Relaxed structures from a DFT study of O on P's site in GaP (F-43m)

They can include metastable forms and reference structures, such as a clean host or a free molecule. Learned potentials proposed many of the starting structures, and made any amorphous part.

A periodic cell (Ga108OP107, charge +1), relaxed in HSE06:
216
Lattice="0 0 16.3558 0 16.3559 0 -16.3559 0 0" pbc="T T T"
Ga -5.453 -0.001 0
Ga -2.729 2.723 0
Ga -13.635 8.172 0
Ga -8.18 8.17 0.007
Ga -10.914 10.894 0.01
Ga -13.638 13.627 0.007
Ga -8.198 13.609 0.026
Ga -0.005 16.351 -0.002
P -6.821 4.058 1.333
P -1.394 14.987 1.333
P -14.991 1.357 1.357
P -9.535 1.352 1.354
P -4.093 1.359 1.359
P -12.266 4.082 1.362
P -1.364 4.088 1.357
P -14.996 6.812 1.363
P -9.542 6.805 1.365
P -4.095 6.816 1.357
P -12.275 9.533 1.371
P -1.37 9.542 1.362
P -6.82 9.55 1.354
P -15.003 12.265 1.365
P -9.555 12.253 1.381
P -4.1 12.272 1.355
P -12.257 14.988 1.354
P -6.82 14.988 1.359
Ga -16.351 2.726 2.719
Ga -10.899 2.72 2.72
Ga -5.455 2.725 2.719
Ga -8.176 5.435 2.715
Ga -13.628 5.45 2.724
Ga -2.726 5.456 2.719
Ga -10.904 8.173 2.731
Ga -5.455 8.185 2.719
Ga -0.002 8.179 2.724
Ga -13.635 10.904 2.731
Ga -8.18 10.897 2.734
Ga -2.731 10.909 2.721
Ga -10.911 13.627 2.734
Ga -5.458 13.63 2.726
Ga -0.017 13.632 2.716
Ga -8.178 16.349 2.725
Ga -13.623 16.352 2.719
Ga -2.727 16.353 2.719
P -12.261 1.357 4.087
P -6.816 1.362 4.085
P -1.36 1.361 4.079
P -14.991 4.087 4.087
P -9.539 4.082 4.089
P -4.091 4.092 4.079
P -12.267 6.812 4.092
P -6.82 6.821 4.083
P -1.365 6.817 4.087
P -14.996 9.541 4.092
P -9.542 9.539 4.099
P -4.095 9.547 4.088
P -12.269 12.266 4.099
P -6.816 12.266 4.09
P -1.37 12.269 4.089
P -14.987 14.987 4.083
P -9.542 14.992 4.09
P -4.09 14.992 4.085
Ga -16.345 0.004 5.441
Ga -5.449 0.003 5.441
Ga -13.623 2.726 5.447
Ga -2.716 2.736 5.436
Ga -16.351 5.457 5.447
Ga -5.448 5.463 5.44
Ga -2.726 8.185 5.447
Ga -8.181 13.627 5.448
Ga -8.178 2.719 5.451
Ga -10.9 5.452 5.452
Ga -13.628 8.179 5.454
Ga -8.176 8.188 5.469
Ga -10.902 10.906 5.464
Ga -5.456 10.906 5.457
Ga 0 10.908 5.452
Ga -13.62 13.632 5.469
Ga -2.733 13.63 5.452
Ga -10.903 16.352 5.457
P -14.983 1.361 6.811
P -9.538 1.358 6.823
P -4.083 1.369 6.8
P -12.262 4.088 6.816
P -6.82 4.1 6.804
P -1.359 4.094 6.81
P -14.991 6.817 6.816
P -9.539 6.815 6.821
P -4.091 6.825 6.812
P -12.266 9.542 6.822
P -1.364 9.546 6.816
P -6.821 9.571 6.846
P -14.993 12.269 6.822
P -9.532 12.275 6.83
P -4.095 12.27 6.824
P -12.237 14.987 6.846
P -6.813 14.995 6.806
P -1.352 14.989 6.804
Ga -2.691 0.024 8.143
Ga -5.428 2.761 8.143
Ga -16.34 2.736 8.168
Ga -10.905 2.723 8.181
Ga -13.623 5.457 8.177
Ga -8.178 5.453 8.185
Ga -2.716 5.468 8.168
Ga -16.351 8.185 8.177
Ga -10.899 8.183 8.183
Ga -5.455 8.185 8.179
Ga -13.625 10.909 8.184
Ga -2.729 10.904 8.181
Ga -8.176 10.95 8.229
Ga -10.858 13.631 8.229
Ga -5.475 13.627 8.171
Ga 0 13.63 8.185
Ga -8.182 16.333 8.17
Ga -13.623 16.353 8.179
P -12.263 1.359 9.544
P -6.836 1.393 9.511
P -1.348 1.369 9.534
P -14.983 4.092 9.543
P -9.538 4.081 9.546
P -4.083 4.104 9.534
P -12.261 6.817 9.546
P -6.816 6.819 9.542
P -1.36 6.825 9.543
P -14.991 9.547 9.547
P -4.093 9.545 9.545
P -1.372 12.27 9.547
P -14.989 14.992 9.542
P -4.059 14.973 9.512
P -9.535 9.55 9.552
P -12.258 12.273 9.552
P -6.812 12.344 9.63
P -9.464 14.995 9.629
Ga -5.207 0.246 10.658
Ga -16.345 0.002 10.901
Ga -10.904 -0.001 10.904
Ga -13.623 2.725 10.907
Ga -8.182 2.734 10.926
Ga -2.691 2.761 10.88
Ga -10.903 5.447 10.908
Ga -16.345 5.463 10.9
Ga -5.449 5.463 10.901
Ga -13.623 8.185 10.907
Ga -8.178 8.179 10.91
Ga -2.727 8.185 10.907
Ga -10.891 10.917 10.909
Ga -5.453 10.904 10.905
Ga -0.005 10.905 10.908
Ga -13.629 13.63 10.911
Ga -2.718 13.626 10.927
Ga -8.088 13.72 11.124
P -9.464 1.275 12.265
P -14.989 1.362 12.268
P -4.059 1.392 12.287
P -12.237 4.058 12.272
P -6.813 4.098 12.264
P -1.352 4.099 12.271
P -14.987 6.82 12.272
P -9.542 6.814 12.268
P -4.09 6.819 12.268
P -6.82 9.545 12.272
P -12.257 9.55 12.272
P -1.394 9.57 12.273
P -14.994 12.266 12.268
P -9.532 12.275 12.304
P -4.178 12.343 12.265
P -12.262 14.988 12.271
P -1.354 14.995 12.265
O -7.052 14.755 12.505
Ga -5.671 13.719 13.54
Ga -8.088 16.136 13.539
Ga -10.858 2.675 13.629
Ga -5.475 2.733 13.633
Ga 0 2.718 13.629
Ga -13.62 5.435 13.628
Ga -8.181 5.456 13.632
Ga -2.733 5.452 13.629
Ga -10.911 8.169 13.633
Ga -5.458 8.178 13.63
Ga -0.017 8.188 13.628
Ga -13.638 10.896 13.633
Ga -2.777 10.95 13.629
Ga -16.352 13.627 13.633
Ga -13.629 16.349 13.629
Ga -2.718 16.332 13.633
Ga -8.198 10.878 13.65
Ga -10.929 13.609 13.651
P -6.812 1.274 14.916
P -4.178 14.995 14.916
P -12.258 1.352 14.987
P -1.372 1.357 14.99
P -14.993 4.082 14.99
P -9.532 4.073 14.984
P -4.095 4.08 14.99
P -12.269 6.804 14.994
P -6.816 6.813 14.994
P -1.37 6.814 14.991
P -15.003 9.539 14.994
P -9.555 9.523 15.007
P -4.1 9.549 14.987
P -12.285 12.252 15.007
P -6.852 12.275 14.984
P -1.378 12.275 14.985
P -14.994 14.991 14.994
P -9.532 14.955 14.984
Ga -8.176 2.675 16.309
Ga -5.457 10.917 16.343
Ga -2.777 13.631 16.31
Ga -10.891 16.351 16.343
Ga -13.625 2.72 16.351
Ga -10.902 5.44 16.353
Ga -5.456 5.447 16.354
Ga 0 5.451 16.351
Ga -2.731 8.183 16.351
Ga -0.012 10.906 16.354

A periodic cell (Ga108OP107, charge -1), relaxed in HSE06:
216
Lattice="0 0 16.3558 0 16.3559 0 -16.3559 0 0" pbc="T T T"
Ga -16.328 0.027 0.038
Ga -5.478 0.035 0.008
Ga -13.615 2.732 0.003
Ga -8.196 2.73 0.002
Ga -2.725 2.723 -0.001
Ga -16.351 5.442 -0.001
Ga -5.459 5.447 0
Ga -10.889 5.46 0
Ga -2.731 8.143 0.006
Ga -10.918 16.342 0
P -15.105 12.239 1.249
P -3.925 12.372 1.199
P -1.371 9.543 1.318
P -6.776 9.574 1.344
P -14.973 1.398 1.384
P -9.549 1.353 1.364
P -4.1 1.382 1.374
P -12.253 4.098 1.365
P -6.828 4.092 1.366
P -1.363 4.088 1.367
P -14.987 6.808 1.36
P -9.529 6.837 1.358
P -4.097 6.798 1.371
P -12.275 9.545 1.353
P -9.541 12.268 1.357
P -12.286 14.978 1.358
P -6.813 14.997 1.361
P -1.367 15.074 1.401
Ga -5.363 13.629 2.637
Ga -16.353 2.739 2.741
Ga -10.903 2.722 2.73
Ga -5.46 2.736 2.734
Ga -2.726 5.447 2.733
Ga -13.624 5.453 2.731
Ga -8.18 5.465 2.727
Ga -10.902 8.196 2.722
Ga -5.445 8.193 2.719
Ga 0.001 8.191 2.699
Ga -13.697 10.915 2.658
Ga -8.156 10.917 2.712
Ga -2.723 10.952 2.654
Ga -10.915 13.625 2.719
Ga -0.022 13.638 2.684
Ga -8.181 16.346 2.73
Ga -13.63 16.354 2.727
Ga -2.734 0.035 2.753
P -6.768 12.289 4.042
P -12.266 1.358 4.096
P -6.82 1.361 4.094
P -1.36 1.384 4.111
P -14.987 4.097 4.103
P -9.54 4.093 4.089
P -4.092 4.092 4.102
P -12.261 6.824 4.087
P -6.812 6.829 4.086
P -1.359 6.826 4.078
P -15.002 9.547 4.075
P -9.53 9.556 4.079
P -4.07 9.573 4.051
P -12.302 12.257 4.054
P -1.364 12.272 4.071
P -14.999 14.979 4.071
P -9.549 14.984 4.091
P -4.087 14.997 4.087
Ga -13.63 8.189 5.444
Ga -8.176 8.19 5.45
Ga -2.722 8.203 5.431
Ga -10.913 10.912 5.433
Ga -5.439 10.917 5.43
Ga -0.005 10.914 5.442
Ga -13.639 13.625 5.444
Ga -8.159 13.624 5.434
Ga -2.722 13.63 5.445
Ga -0.002 16.343 5.447
Ga -13.633 2.717 5.461
Ga -8.181 2.726 5.455
Ga -2.728 2.73 5.471
Ga -10.904 5.454 5.452
Ga -5.453 5.465 5.454
Ga 0.001 5.463 5.456
Ga -10.909 16.347 5.461
Ga -5.456 16.346 5.456
P -14.994 1.343 6.82
P -9.544 1.359 6.818
P -4.089 1.353 6.824
P -12.266 4.086 6.816
P -6.814 4.092 6.814
P -1.357 4.087 6.823
P -14.989 6.826 6.817
P -9.537 6.819 6.811
P -4.084 6.837 6.804
P -12.265 9.549 6.81
P -1.361 9.549 6.813
P -6.805 9.556 6.804
P -14.997 12.266 6.816
P -9.539 12.269 6.812
P -4.083 12.268 6.815
P -12.276 14.981 6.821
P -6.817 14.984 6.823
P -1.362 14.985 6.819
Ga -10.91 2.718 8.184
Ga -5.455 2.722 8.178
Ga -0.005 2.698 8.188
Ga -13.631 5.449 8.177
Ga -8.178 5.454 8.178
Ga -2.726 5.459 8.163
Ga -16.352 8.192 8.183
Ga -10.9 8.183 8.174
Ga -5.448 8.195 8.176
Ga -13.628 10.907 8.185
Ga -8.16 10.912 8.186
Ga -2.715 10.913 8.189
Ga -10.923 13.618 8.197
Ga -5.445 13.625 8.189
Ga -0.007 13.621 8.195
Ga -13.645 16.33 8.2
Ga -8.187 16.346 8.183
Ga -2.725 16.342 8.193
P -12.271 1.347 9.545
P -6.821 1.358 9.541
P -14.988 4.068 9.534
P -9.542 4.086 9.54
P -4.091 4.097 9.528
P -12.262 6.813 9.535
P -6.813 6.823 9.535
P -1.354 6.801 9.525
P -9.537 9.549 9.538
P -4.079 9.545 9.549
P -14.991 9.552 9.549
P -1.36 1.332 9.569
P -12.306 12.276 9.58
P -6.781 12.256 9.575
P -1.358 12.259 9.566
P -15.006 14.971 9.573
P -9.547 14.981 9.55
P -4.084 14.977 9.56
Ga -13.638 2.702 10.912
Ga -8.187 2.717 10.907
Ga -2.728 2.731 10.89
Ga -16.351 5.432 10.891
Ga -10.903 5.449 10.905
Ga -5.456 5.452 10.899
Ga -13.623 8.181 10.897
Ga -8.17 8.189 10.904
Ga -2.721 8.153 10.884
Ga -10.911 10.907 10.902
Ga -8.169 13.625 10.913
Ga -2.712 13.629 10.947
Ga -10.925 16.33 10.919
Ga -5.452 16.353 10.905
Ga -16.312 10.933 10.955
Ga -5.385 10.914 10.969
Ga -13.733 13.574 11.007
Ga -0.022 16.293 10.969
P -4.108 1.396 12.249
P -14.969 6.779 12.243
P -1.32 9.472 12.219
P -15.005 1.344 12.28
P -9.546 1.343 12.268
P -12.26 4.068 12.263
P -6.828 4.097 12.261
P -1.361 4.082 12.262
P -9.542 6.825 12.263
P -4.087 6.807 12.261
P -6.802 9.546 12.275
P -12.275 9.552 12.265
P -9.543 12.266 12.271
P -12.299 14.971 12.28
P -6.797 14.979 12.273
P -3.977 12.236 12.378
P -15.168 12.342 12.441
P -1.38 14.935 12.366
Ga -2.762 0.025 13.603
Ga -10.914 2.698 13.635
Ga -5.466 2.738 13.627
Ga -0.009 2.714 13.639
Ga -13.617 5.432 13.625
Ga -2.725 5.442 13.626
Ga -8.182 5.462 13.629
Ga -16.327 8.13 13.603
Ga -10.909 8.192 13.625
Ga -5.426 8.19 13.629
Ga -13.681 10.933 13.586
Ga -8.169 10.913 13.635
Ga -10.92 13.621 13.637
Ga -8.172 16.343 13.632
Ga -2.523 10.812 13.707
Ga -5.41 13.637 13.652
Ga -13.694 16.294 13.653
Ga -0.583 13.515 14.215
O -1.083 11.558 14.711
P -12.295 1.333 14.991
P -6.836 1.384 14.991
P -1.369 1.356 14.999
P -14.988 4.082 14.991
P -9.55 4.087 14.987
P -4.093 4.088 14.993
P -12.252 6.801 14.984
P -6.804 6.826 14.989
P -1.356 6.799 14.986
P -14.944 9.473 14.951
P -9.539 9.549 14.991
P -4.044 9.542 15.001
P -12.293 12.26 14.987
P -6.797 12.272 14.993
P -15.092 14.938 15.011
P -9.544 14.986 14.993
P -4.127 15.071 14.998
Ga -2.451 13.796 16.083
Ga -0.078 10.814 16.152
Ga -10.915 10.914 16.344
Ga -13.672 13.631 16.341
Ga -13.61 8.153 16.351
Ga -8.157 8.204 16.351
Ga -5.38 10.952 16.352
Ga -8.17 13.63 16.352

A periodic cell (Ga108OP107, charge +1), relaxed in HSE06:
216
Lattice="0 0 16.3558 0 16.3559 0 -16.3559 0 0" pbc="T T T"
Ga -5.484 0.033 0.021
Ga -8.187 2.735 0.001
Ga -2.726 2.735 0
Ga -8.186 13.63 0
Ga -2.969 13.873 0.242
P -14.996 6.821 1.35
P -12.273 9.544 1.35
P -1.363 9.615 1.272
P -15.067 12.267 1.272
P -14.993 1.351 1.355
P -9.548 1.364 1.358
P -4.093 1.375 1.367
P -12.27 4.088 1.355
P -6.816 4.096 1.358
P -1.36 4.09 1.359
P -9.54 6.819 1.355
P -4.083 6.816 1.357
P -6.803 9.542 1.355
P -4.115 12.244 1.391
P -9.542 12.264 1.359
P -12.268 14.987 1.357
P -6.827 14.997 1.367
P -1.34 15.019 1.39
Ga -8.191 0.007 2.733
Ga -16.354 2.724 2.716
Ga -10.909 2.728 2.724
Ga -5.459 2.74 2.733
Ga -13.632 5.454 2.718
Ga -8.18 5.457 2.724
Ga -2.72 5.456 2.723
Ga -16.354 8.221 2.673
Ga -10.906 8.18 2.718
Ga -5.446 8.175 2.72
Ga -13.673 10.902 2.673
Ga -8.175 10.902 2.716
Ga -2.7 10.898 2.731
Ga -16.35 13.604 2.731
Ga -10.908 13.624 2.723
Ga -13.627 16.35 2.72
Ga -2.748 0.032 2.758
Ga -5.484 13.652 2.758
P -12.27 1.359 4.085
P -6.817 1.365 4.091
P -1.356 1.371 4.097
P -14.993 4.086 4.079
P -9.541 4.089 4.085
P -4.084 4.096 4.09
P -12.265 6.813 4.08
P -6.811 6.818 4.085
P -1.355 6.842 4.056
P -14.999 9.547 4.071
P -9.538 9.541 4.079
P -4.08 9.541 4.078
P -12.294 12.259 4.056
P -6.823 12.26 4.097
P -1.362 12.266 4.096
P -14.993 14.984 4.078
P -9.548 14.988 4.09
P -4.093 14.997 4.101
Ga -13.632 2.723 5.449
Ga -10.903 5.451 5.448
Ga 0.001 5.459 5.433
Ga -13.629 8.177 5.437
Ga -8.175 8.18 5.449
Ga -2.719 8.177 5.445
Ga -10.911 10.903 5.433
Ga -5.442 10.902 5.45
Ga -13.629 13.623 5.445
Ga -16.354 16.346 5.45
Ga -5.459 0.007 5.466
Ga -8.18 2.728 5.454
Ga -2.727 2.735 5.461
Ga -5.45 5.457 5.454
Ga -16.35 10.898 5.454
Ga -8.187 13.631 5.461
Ga -2.726 13.63 5.461
Ga -10.909 16.354 5.454
P -14.993 1.353 6.812
P -9.541 1.359 6.815
P -4.084 1.364 6.822
P -12.264 4.083 6.809
P -6.811 4.089 6.815
P -1.355 4.092 6.818
P -14.989 6.81 6.802
P -9.535 6.812 6.809
P -4.081 6.819 6.814
P -12.262 9.537 6.802
P -6.805 9.541 6.812
P -1.359 9.537 6.811
P -14.989 12.263 6.811
P -9.544 12.259 6.818
P -4.085 12.264 6.816
P -12.27 14.985 6.814
P -6.816 14.988 6.822
P -1.36 14.989 6.816
Ga -10.903 2.722 8.177
Ga -5.45 2.728 8.183
Ga 0.001 2.706 8.186
Ga -13.627 5.444 8.17
Ga -8.174 5.451 8.177
Ga -2.72 5.456 8.182
Ga -16.35 8.168 8.167
Ga -10.896 8.175 8.17
Ga -5.444 8.181 8.181
Ga -13.62 10.898 8.167
Ga -8.158 10.903 8.186
Ga -2.717 10.902 8.176
Ga -16.354 13.621 8.176
Ga -10.908 13.624 8.182
Ga -5.448 13.625 8.182
Ga -13.632 16.348 8.181
Ga -8.18 16.354 8.183
Ga -2.72 16.352 8.182
P -12.266 1.354 9.539
P -6.812 1.36 9.544
P -14.989 4.076 9.536
P -9.535 4.083 9.538
P -4.081 4.088 9.544
P -12.257 6.805 9.531
P -6.806 6.814 9.539
P -1.355 6.822 9.548
P -14.976 9.524 9.521
P -9.528 9.537 9.536
P -4.075 9.544 9.547
P -12.274 12.259 9.548
P -1.356 12.26 9.543
P -14.996 14.979 9.547
P -9.54 14.985 9.544
P -4.083 14.987 9.542
P -1.355 1.33 9.568
P -6.782 12.259 9.568
Ga -13.63 2.711 10.904
Ga -8.175 2.723 10.906
Ga -2.719 2.719 10.903
Ga -16.351 5.441 10.895
Ga -10.896 5.444 10.902
Ga -5.444 5.455 10.907
Ga -13.617 8.165 10.891
Ga -8.163 8.178 10.904
Ga -2.718 8.189 10.915
Ga -16.333 10.881 10.876
Ga -10.893 10.899 10.895
Ga -5.398 10.903 10.948
Ga -13.641 13.622 10.915
Ga -8.171 13.623 10.903
Ga -2.723 13.627 10.902
Ga -10.907 16.348 10.907
Ga 0.001 16.302 10.948
Ga -5.447 16.351 10.901
P -14.999 1.345 12.273
P -9.538 1.354 12.267
P -4.081 1.352 12.267
P -12.262 4.076 12.263
P -6.806 4.087 12.267
P -1.359 4.085 12.263
P -14.976 6.795 12.25
P -9.528 6.81 12.263
P -4.075 6.821 12.27
P -12.246 9.524 12.25
P -6.797 9.547 12.273
P -1.323 9.547 12.273
P -14.999 12.227 12.273
P -9.537 12.263 12.263
P -3.998 12.267 12.341
P -1.363 14.902 12.341
P -12.273 14.979 12.27
P -6.804 14.985 12.267
Ga -2.701 0.005 13.623
Ga -16.351 2.727 13.625
Ga -10.912 2.707 13.63
Ga -5.443 2.724 13.628
Ga -13.62 5.441 13.625
Ga -8.159 5.46 13.63
Ga -2.717 5.45 13.628
Ga -16.333 8.15 13.607
Ga -10.893 8.168 13.625
Ga -5.398 8.222 13.629
Ga -13.602 10.881 13.607
Ga -8.179 10.899 13.625
Ga -10.902 13.621 13.628
Ga -5.457 13.605 13.623
Ga -13.674 16.302 13.629
Ga -8.176 16.347 13.628
Ga -2.503 10.992 13.718
Ga -0.088 13.407 13.718
O -1.122 12.026 14.754
P -12.294 1.33 14.985
P -6.823 1.372 14.986
P -1.363 1.369 14.992
P -14.989 4.085 14.989
P -9.544 4.092 14.985
P -4.085 4.09 14.989
P -12.274 6.822 14.985
P -6.782 6.842 14.985
P -1.356 6.816 14.986
P -14.999 9.547 14.953
P -9.537 9.537 14.989
P -3.997 9.615 14.993
P -12.268 12.26 14.986
P -6.821 12.267 14.992
P -15.067 14.901 14.993
P -9.542 14.989 14.989
P -4.117 15.021 14.969
Ga -0.087 10.991 16.134
Ga -16.35 0.005 16.331
Ga -13.629 2.718 16.349
Ga -16.353 5.45 16.347
Ga -13.64 8.188 16.349
Ga -8.17 8.177 16.349
Ga -10.902 10.902 16.347
Ga -5.457 10.898 16.331
Ga -10.908 5.456 16.35
Ga -5.448 5.456 16.35
Ga -2.722 8.175 16.353
Ga -13.627 13.626 16.353
Ga -10.908 16.352 16.35

A periodic cell (Ga108OP107, net moment 1 μB), relaxed in HSE06:
216
Lattice="0 0 16.3558 0 16.3559 0 -16.3559 0 0" pbc="T T T"
Ga -5.466 0.01 0.015
Ga -13.637 2.715 0
Ga -8.188 2.732 0.003
Ga -2.729 2.722 0.004
Ga -10.911 5.455 -0.001
Ga -5.45 5.455 -0.001
Ga -8.171 8.181 0
Ga -2.725 8.182 -0.001
Ga -5.436 10.917 0.006
Ga -13.638 13.625 -0.001
Ga -8.178 13.629 0.004
Ga -2.731 13.631 0.007
Ga -10.912 16.35 -0.001
Ga -0.018 16.335 0.006
P -1.367 9.617 1.279
P -15.073 12.267 1.279
P -15.002 1.35 1.358
P -9.552 1.363 1.363
P -4.097 1.37 1.372
P -12.276 4.088 1.359
P -6.82 4.095 1.363
P -1.365 4.087 1.363
P -15.001 6.821 1.354
P -9.544 6.819 1.359
P -4.086 6.819 1.36
P -12.278 9.545 1.354
P -6.806 9.545 1.358
P -9.544 12.265 1.363
P -4.103 12.288 1.377
P -12.275 14.986 1.36
P -6.826 14.997 1.372
P -1.388 15.003 1.377
Ga -8.19 0.002 2.733
Ga -2.741 0.01 2.741
Ga -10.913 2.727 2.727
Ga -5.458 2.734 2.732
Ga -0.005 2.719 2.723
Ga -13.639 5.454 2.722
Ga -8.183 5.457 2.727
Ga -2.725 5.455 2.724
Ga -10.911 8.182 2.722
Ga -5.451 8.18 2.725
Ga -0.009 8.226 2.674
Ga -13.682 10.909 2.674
Ga -8.175 10.905 2.723
Ga -2.732 10.917 2.709
Ga -10.912 13.625 2.724
Ga -5.467 13.64 2.741
Ga -0.018 13.632 2.709
Ga -13.636 16.35 2.725
P -12.275 1.359 4.089
P -6.82 1.364 4.094
P -1.368 1.37 4.1
P -14.998 4.086 4.084
P -9.545 4.089 4.089
P -4.089 4.096 4.094
P -12.27 6.814 4.083
P -6.816 6.819 4.089
P -1.36 6.841 4.06
P -15.004 9.548 4.074
P -9.542 9.542 4.084
P -4.084 9.545 4.08
P -12.297 12.26 4.06
P -6.826 12.268 4.1
P -1.368 12.268 4.084
P -15.002 14.983 4.08
P -9.552 14.989 4.094
P -4.098 14.998 4.101
Ga -0.006 5.46 5.436
Ga -13.636 8.18 5.439
Ga -2.726 8.181 5.445
Ga -10.916 10.905 5.436
Ga -5.449 10.905 5.449
Ga -0.007 10.906 5.447
Ga -13.637 13.626 5.445
Ga -0.005 16.349 5.449
Ga -5.459 0.002 5.465
Ga -13.637 2.723 5.453
Ga -8.183 2.727 5.457
Ga -2.728 2.732 5.463
Ga -10.907 5.451 5.451
Ga -5.453 5.457 5.457
Ga -8.179 8.181 5.453
Ga -8.189 13.628 5.463
Ga -2.73 13.629 5.453
Ga -10.913 16.353 5.457
P -14.998 1.353 6.816
P -9.545 1.359 6.819
P -4.089 1.364 6.826
P -12.269 4.083 6.813
P -6.815 4.089 6.819
P -1.36 4.093 6.822
P -14.993 6.811 6.806
P -9.539 6.813 6.813
P -4.085 6.819 6.818
P -12.267 9.537 6.806
P -6.81 9.542 6.816
P -1.363 9.539 6.813
P -14.995 12.263 6.813
P -9.549 12.26 6.822
P -4.089 12.265 6.817
P -12.276 14.985 6.818
P -6.82 14.989 6.826
P -1.365 14.988 6.817
Ga -10.907 2.721 8.182
Ga -5.453 2.727 8.187
Ga -0.005 2.706 8.189
Ga -13.633 5.444 8.174
Ga -8.177 5.451 8.182
Ga -2.725 5.455 8.185
Ga -10.901 8.177 8.174
Ga -5.448 8.183 8.185
Ga 0 8.17 8.17
Ga -13.626 10.9 8.17
Ga -8.163 10.905 8.189
Ga -2.722 10.903 8.179
Ga -10.911 13.625 8.185
Ga -5.45 13.625 8.186
Ga -0.003 13.622 8.179
Ga -13.639 16.347 8.185
Ga -2.725 16.35 8.186
Ga -8.183 16.353 8.187
P -12.27 1.353 9.544
P -6.815 1.359 9.549
P -14.993 4.076 9.541
P -9.539 4.083 9.543
P -4.085 4.088 9.55
P -12.261 6.805 9.535
P -6.809 6.814 9.544
P -1.36 6.818 9.548
P -14.981 9.525 9.525
P -9.532 9.537 9.541
P -12.274 12.259 9.548
P -1.36 12.259 9.547
P -9.544 14.985 9.55
P -4.086 14.986 9.549
P -1.36 1.331 9.571
P -4.08 9.545 9.552
P -6.787 12.259 9.571
P -15.001 14.98 9.552
Ga -13.636 2.709 10.91
Ga -8.179 2.723 10.912
Ga -2.726 2.715 10.911
Ga -10.9 5.444 10.907
Ga 0 5.44 10.9
Ga -5.448 5.455 10.913
Ga -13.622 8.166 10.896
Ga -8.165 8.18 10.91
Ga -2.72 8.185 10.916
Ga -16.338 10.881 10.886
Ga -10.896 10.9 10.9
Ga -13.641 13.62 10.916
Ga -8.171 13.626 10.911
Ga -2.725 13.625 10.913
Ga -10.911 16.347 10.913
Ga -5.45 16.35 10.91
Ga -5.4 10.909 10.956
Ga -0.009 16.3 10.956
P -15.004 1.344 12.278
P -4.084 1.349 12.276
P -9.542 1.354 12.272
P -12.267 4.075 12.267
P -6.81 4.086 12.272
P -1.363 4.083 12.269
P -14.981 6.795 12.255
P -9.532 6.811 12.267
P -4.08 6.822 12.275
P -12.251 9.525 12.255
P -6.8 9.548 12.278
P -1.333 9.54 12.271
P -14.996 12.233 12.27
P -9.539 12.263 12.269
P -4.006 12.265 12.347
P -1.366 14.905 12.347
P -12.278 14.98 12.275
P -6.806 14.983 12.276
Ga -10.915 2.706 13.636
Ga -5.449 2.718 13.635
Ga -0.006 2.717 13.636
Ga -13.626 5.44 13.63
Ga -2.722 5.449 13.633
Ga -8.163 5.459 13.636
Ga -16.337 8.155 13.612
Ga -10.896 8.17 13.63
Ga -5.4 8.226 13.639
Ga -13.611 10.881 13.612
Ga -8.173 10.906 13.636
Ga -10.905 13.622 13.633
Ga -5.435 13.631 13.647
Ga -13.682 16.3 13.639
Ga -8.175 16.349 13.635
Ga -2.731 16.335 13.647
Ga -2.507 10.99 13.721
Ga -0.09 13.407 13.721
O -1.044 11.944 14.677
P -12.297 1.331 14.99
P -6.826 1.369 14.998
P -1.368 1.354 14.998
P -14.995 4.082 14.993
P -9.549 4.092 14.99
P -4.088 4.087 14.995
P -12.274 6.818 14.989
P -6.787 6.841 14.99
P -1.359 6.816 14.989
P -14.995 9.539 14.964
P -9.539 9.539 14.993
P -4.006 9.617 14.996
P -12.272 12.259 14.989
P -6.811 12.268 14.998
P -15.073 14.906 14.996
P -9.543 14.988 14.995
P -4.102 15.002 15.018
Ga -0.09 10.99 16.138
Ga -0.003 5.449 16.352
Ga -13.641 8.185 16.35
Ga -10.905 10.903 16.352
